Relaxed structures from a DFT study of W in place of Ti at the 180° domain wall on (100) in tetragonal BaTiO3

They can include metastable forms and reference structures, such as a clean host or a free molecule. Learned potentials proposed many of the starting structures, and made any amorphous part.

The defect with the wall at one place (Ba36O108Ti35W, charge +2), relaxed in r2SCAN+rVV10:
180
Lattice="8.3186 0 0 0 7.8106 0 -0.0004 0 35.1627" pbc="T T T"
Ba 4.143 0.021 0.003
Ba 8.301 0.021 0.003
O 2.062 1.971 0.002
O 6.222 1.972 0.002
Ba 4.143 3.925 0.003
Ba 8.301 3.925 0.003
O 2.062 5.877 0.002
O 6.222 5.877 0.002
Ti 1.929 1.973 1.949
Ti 6.088 1.973 1.949
Ti 1.929 5.879 1.946
Ti 6.087 5.878 1.949
O 2.111 0.018 1.956
O 6.27 0.019 1.956
O 0.102 1.972 1.959
O 4.26 1.972 1.959
O 2.111 3.924 1.956
O 6.27 3.925 1.956
O 0.102 5.877 1.959
O 4.26 5.877 1.959
Ba 4.084 0.02 3.9
Ba 8.241 0.02 3.899
O 2.108 1.972 3.916
O 6.267 1.972 3.914
Ba 4.084 3.924 3.9
Ba 8.241 3.924 3.899
O 2.108 5.877 3.915
O 6.267 5.878 3.915
Ti 1.925 1.972 5.836
Ti 6.083 1.972 5.835
Ti 1.924 5.877 5.826
Ti 6.082 5.877 5.836
O 2.106 0.019 5.871
O 6.264 0.02 5.869
O 0.103 1.972 5.86
O 4.261 1.972 5.86
O 2.106 3.926 5.871
O 6.264 3.925 5.869
O 0.103 5.877 5.859
O 4.26 5.878 5.86
Ba 4.088 0.021 7.795
Ba 8.243 0.021 7.794
O 2.111 1.972 7.829
O 6.271 1.972 7.824
Ba 4.088 3.923 7.795
Ba 8.243 3.923 7.794
O 2.111 5.878 7.826
O 6.269 5.877 7.826
Ti 1.931 1.972 9.729
Ti 6.091 1.973 9.727
Ti 1.931 5.877 9.704
Ti 6.088 5.878 9.727
O 2.112 0.018 9.787
O 6.27 0.018 9.781
O 0.108 1.972 9.766
O 4.266 1.972 9.767
O 2.112 3.927 9.787
O 6.27 3.925 9.781
O 0.108 5.877 9.764
O 4.263 5.877 9.768
Ba 4.099 0.025 11.69
Ba 8.251 0.021 11.691
O 6.284 1.971 11.732
Ba 4.099 3.92 11.69
Ba 8.251 3.923 11.691
O 2.113 5.878 11.744
O 6.278 5.876 11.742
O 2.115 1.973 11.75
Ti 1.942 1.972 13.641
Ti 6.108 1.973 13.624
Ti 1.95 5.877 13.584
Ti 6.093 5.878 13.632
O 2.121 0.013 13.716
O 6.277 0.017 13.687
O 0.11 1.972 13.679
O 4.276 1.972 13.662
O 2.121 3.932 13.716
O 6.278 3.925 13.687
O 0.126 5.877 13.696
O 4.263 5.877 13.679
Ba 8.223 0.041 15.584
Ba 4.144 0.054 15.57
O 6.28 1.971 15.639
Ba 4.144 3.892 15.57
Ba 8.223 3.904 15.584
O 2.134 1.972 15.665
O 2.155 5.878 15.696
O 6.267 5.876 15.663
O 6.261 0.001 17.579
O 0.141 1.972 17.579
Ti 1.951 1.973 17.58
O 4.255 1.972 17.579
Ti 6.08 1.974 17.58
O 6.261 3.941 17.579
O 2.13 3.971 17.579
O 0.182 5.877 17.578
W 2.02 5.878 17.58
O 4.15 5.877 17.579
Ti 6.039 5.879 17.58
O 2.131 7.783 17.579
O 2.129 1.972 19.492
O 6.274 1.971 19.519
O 2.151 5.877 19.462
O 6.26 5.877 19.495
Ba 8.218 0.041 19.576
Ba 4.139 0.053 19.59
Ba 4.139 3.891 19.59
Ba 8.218 3.904 19.576
O 2.114 0.012 21.446
O 2.114 3.931 21.446
O 6.27 0.017 21.475
O 0.098 1.972 21.478
Ti 1.936 1.973 21.521
O 4.263 1.972 21.495
Ti 6.101 1.972 21.537
O 6.271 3.926 21.476
O 0.115 5.877 21.46
O 4.25 5.877 21.479
Ti 6.086 5.878 21.53
Ti 1.944 5.878 21.578
O 2.059 1.971 23.412
O 6.225 1.972 23.43
O 2.054 5.877 23.419
O 6.221 5.877 23.42
Ba 4.136 0.024 23.476
Ba 8.288 0.023 23.47
Ba 4.136 3.921 23.476
Ba 8.288 3.922 23.47
O 2.003 0.017 25.375
O 6.165 0.018 25.382
Ti 2.185 1.973 25.441
O 4.015 1.972 25.402
Ti 6.35 1.974 25.442
O 8.18 1.972 25.404
O 2.003 3.926 25.375
O 6.165 3.924 25.382
O 4.014 5.877 25.403
Ti 6.35 5.879 25.442
O 8.18 5.877 25.403
Ti 2.186 5.879 25.464
O 2.014 1.971 27.338
O 6.173 1.971 27.342
O 2.013 5.877 27.341
O 6.173 5.876 27.34
Ba 0.035 0.022 27.373
Ba 4.199 0.022 27.373
Ba 0.035 3.924 27.373
Ba 4.199 3.924 27.373
O 2.018 0.018 29.296
O 6.178 0.018 29.298
Ti 2.199 1.974 29.334
O 4.021 1.972 29.308
Ti 6.359 1.974 29.334
O 8.182 1.972 29.308
O 2.018 3.924 29.296
O 6.178 3.924 29.298
Ti 2.2 5.879 29.343
O 4.021 5.877 29.309
Ti 6.36 5.88 29.334
O 8.182 5.877 29.308
Ba 0.04 0.021 31.269
Ba 4.202 0.021 31.27
O 2.016 1.971 31.252
O 6.175 1.971 31.253
Ba 0.04 3.925 31.269
Ba 4.202 3.925 31.27
O 2.016 5.877 31.253
O 6.175 5.877 31.253
O 2.014 0.018 33.211
O 6.173 0.019 33.212
Ti 2.196 1.974 33.221
O 4.023 1.972 33.209
Ti 6.356 1.973 33.221
O 8.183 1.972 33.209
O 2.014 3.924 33.211
O 6.173 3.924 33.212
Ti 2.196 5.879 33.223
O 4.022 5.877 33.209
Ti 6.356 5.879 33.221
O 8.183 5.878 33.209
